Relaxed point defects in SnNbO4 (Cm)

Each is one defect in a periodic cell, named by the atoms that it adds and removes. Nearby atoms may have rearranged, and its site needn't be the most stable one. Unless it was free, the lattice is the bulk crystal's, which may come from another functional.

One O vacancy (Nb12O47Sn12), relaxed in r2SCAN:
71
Lattice="6.3296 -5.7474 6.2455 6.3296 5.7474 6.2455 -6.8898 17.2421 6.2954" pbc="T T T"
O 1.156 1.891 2.931
Nb 1.737 0 3.08
O -0.422 3.847 3.087
Nb 1.752 3.832 3.081
Sn -1.105 5.747 3.166
O 3.51 0 3.767
O -3.011 9.475 3.835
O 1.539 3.742 5.137
O 1.539 7.753 5.137
O -4.901 13.31 5.182
O -0.967 9.394 5.259
O 3.739 1.949 5.819
O 3.343 5.747 5.8
O -2.771 11.495 5.844
Nb 3.548 0 5.936
Nb 3.416 3.855 6.074
Nb 3.416 7.64 6.074
Nb -3.072 13.428 6.094
Sn -0.238 7.609 6.296
Sn 6.269 5.747 6.467
O 4.747 0 7.481
O 2.183 11.495 7.52
O 4.738 4.107 7.558
O 4.738 7.388 7.558
O -1.874 13.498 7.61
O -4.148 17.242 7.649
O 2.221 3.719 7.651
O 2.221 7.776 7.651
O 7.485 3.856 9.176
Nb 1.477 11.495 9.201
Sn -1.434 17.242 9.182
O 7.546 0 9.295
O 5.907 1.9 9.332
Nb 8.082 1.915 9.326
O 0.954 9.599 9.262
O -0.669 11.495 9.252
O 0.954 13.39 9.262
Sn 5.249 3.813 9.449
Nb 1.492 7.665 9.418
Sn 5.249 7.682 9.449
Nb 1.492 15.325 9.418
Sn -1.365 13.366 9.521
O 5.852 5.747 9.798
O -0.634 15.234 9.843
O 9.863 -1.955 10.038
O 9.863 1.955 10.038
O 3.242 11.495 9.971
O 3.318 7.768 10.08
O 7.972 5.747 11.32
O 1.231 11.495 11.394
O 1.429 15.427 11.427
O -1.329 17.242 11.399
O 5.363 7.848 11.504
O 5.295 11.495 11.482
O -1.374 13.097 11.538
O -1.374 21.387 11.538
O 10.069 3.798 12.065
O 3.38 9.62 12.179
Nb 2.94 11.495 12.155
O 3.38 13.37 12.179
Sn 6.076 5.747 12.336
Nb 3.257 15.309 12.339
Sn -0.563 15.363 12.294
Sn -0.563 19.121 12.294
Sn 6.092 9.634 12.542
O 4.455 15.239 13.855
O 1.908 15.358 13.904
O 1.908 19.127 13.904
O 7.419 11.495 15.485
Sn 4.964 15.371 15.767
O 5.696 13.503 16.089

One interstitial H atom (HNb4O16Sn4, net moment 0.3 μB), relaxed in r2SCAN with the lattice free:
25
Lattice="-6.4746 -1.9473 -1.2419 -0.9391 -3.9211 -6.7254 0.9494 -3.9071 6.7191" pbc="T T T"
O -4.583 -5.83 -6.013
O -5.489 -3.901 -4.184
Nb -4.991 -5.842 -4.149
O -3.181 -5.826 -3.47
Sn -1.12 -5.854 -3.32
O -0.594 -3.908 -3.239
O -5.406 -5.945 -2.066
O -1.659 -2.038 -1.48
O -3.501 -7.819 -1.305
O -1.585 -5.764 -1.319
Nb -3.643 -5.921 -1.186
O -3.721 -3.922 -1.174
Nb -3.544 -1.971 -1.187
H -5.358 -3.874 -0.065
Sn -0.752 -7.772 0.223
Sn -0.853 -4.206 0.162
O -3.733 -5.903 0.694
O -0.074 -5.934 1.288
O 0.166 -1.833 1.391
O -4.509 -3.891 2.507
Nb -4.075 -5.856 2.607
O -2.29 -5.883 3.192
Sn -0.195 -5.866 3.279
O 0.284 -3.894 3.502
O -4.432 -5.81 4.658
